Relaxed surfaces of SbAg3 (Pmmn)

Miller indices refer to the conventional cell with roughly a = 6.0 Å, b = 4.9 Å, c = 5.3 Å. A slab's termination, or an adsorbate's site, needn't be the most stable one. Unless it was free, the lattice is the bulk crystal's, which may come from another functional.

A (001) slab (12 Ag and 4 Sb atoms), relaxed in RPBE:
16
Lattice="4.9774 0 0 0 6.1395 0 0 0 23.4359" pbc="T T F"
Sb 1.244 4.605 7.144
Ag 1.244 1.535 7.392
Ag 3.733 3.138 8.138
Ag 3.733 6.072 8.138
Ag 1.244 3.141 9.823
Ag 1.244 6.068 9.823
Sb 3.733 1.535 10.746
Ag 3.733 4.605 10.887
Ag 1.244 1.535 12.549
Sb 1.244 4.605 12.69
Ag 3.733 0.071 13.612
Ag 3.733 2.999 13.612
Ag 1.244 0.068 15.297
Ag 1.244 3.002 15.297
Ag 3.733 4.605 16.043
Sb 3.733 1.535 16.292

A (001) slab with S added as an adsorbate (24 Ag, 1 S and 8 Sb atoms), relaxed in RPBE with the first 16 atoms held:
33
Lattice="4.9774 6.1395 0 -4.9774 6.1395 0 0 0 23.4359" pbc="T T F"
Sb -3.733 4.605 5.894
Sb 1.244 4.605 5.894
Ag 1.244 1.535 6.142
Ag 1.244 7.674 6.142
Ag -1.244 3.138 6.888
Ag -1.244 6.072 6.888
Ag 3.733 6.072 6.888
Ag -1.244 9.277 6.888
Ag 1.244 3.141 8.573
Ag -3.733 6.068 8.573
Ag 1.244 6.068 8.573
Ag 1.244 9.28 8.573
Sb -1.244 1.535 9.496
Sb -1.244 7.674 9.496
Ag -1.244 4.605 9.637
Ag 3.733 4.605 9.637
Sb 1.244 4.605 11.349
Sb -3.733 4.605 11.365
Ag -3.733 7.667 11.411
Ag 1.244 7.682 11.411
Ag -1.266 3.032 12.371
Ag -1.266 6.177 12.371
Ag 3.754 6.177 12.371
Ag -1.223 9.172 12.371
Ag 1.244 2.859 14.031
Ag 1.244 6.35 14.031
Ag -3.733 6.074 14.183
Ag 1.244 9.274 14.183
Sb -1.244 1.535 14.941
Ag -1.187 4.605 14.946
Ag 3.676 4.605 14.946
Sb -1.244 7.674 14.941
S 1.244 4.605 15.904

A (001) slab with S added as an adsorbate (24 Ag, 1 S and 8 Sb atoms), relaxed in RPBE with the first 16 atoms held:
33
Lattice="4.9774 6.1395 0 -4.9774 6.1395 0 0 0 23.4359" pbc="T T F"
Sb -3.733 4.605 5.894
Sb 1.244 4.605 5.894
Ag 1.244 1.535 6.142
Ag 1.244 7.674 6.142
Ag -1.244 3.138 6.888
Ag -1.244 6.072 6.888
Ag 3.733 6.072 6.888
Ag -1.244 9.277 6.888
Ag 1.244 3.141 8.573
Ag -3.733 6.068 8.573
Ag 1.244 6.068 8.573
Ag 1.244 9.28 8.573
Sb -1.244 1.535 9.496
Sb -1.244 7.674 9.496
Ag -1.244 4.605 9.637
Ag 3.733 4.605 9.637
Ag -3.726 7.615 11.322
Ag 1.237 7.615 11.322
Sb 1.322 4.535 11.535
Sb 1.167 10.675 11.535
Ag -1.244 3.059 12.109
Ag -1.244 6.187 12.322
Ag 3.733 6.151 12.51
Ag -1.244 9.117 12.533
Ag 1.24 2.921 14.089
Ag -3.702 6.12 14.082
Ag 1.214 6.12 14.082
Ag 1.249 9.06 14.089
Ag -1.244 4.56 14.814
Sb -1.244 1.662 14.921
Sb -1.244 7.482 15.126
Ag -1.244 10.355 15.216
S 3.733 6.131 16.716
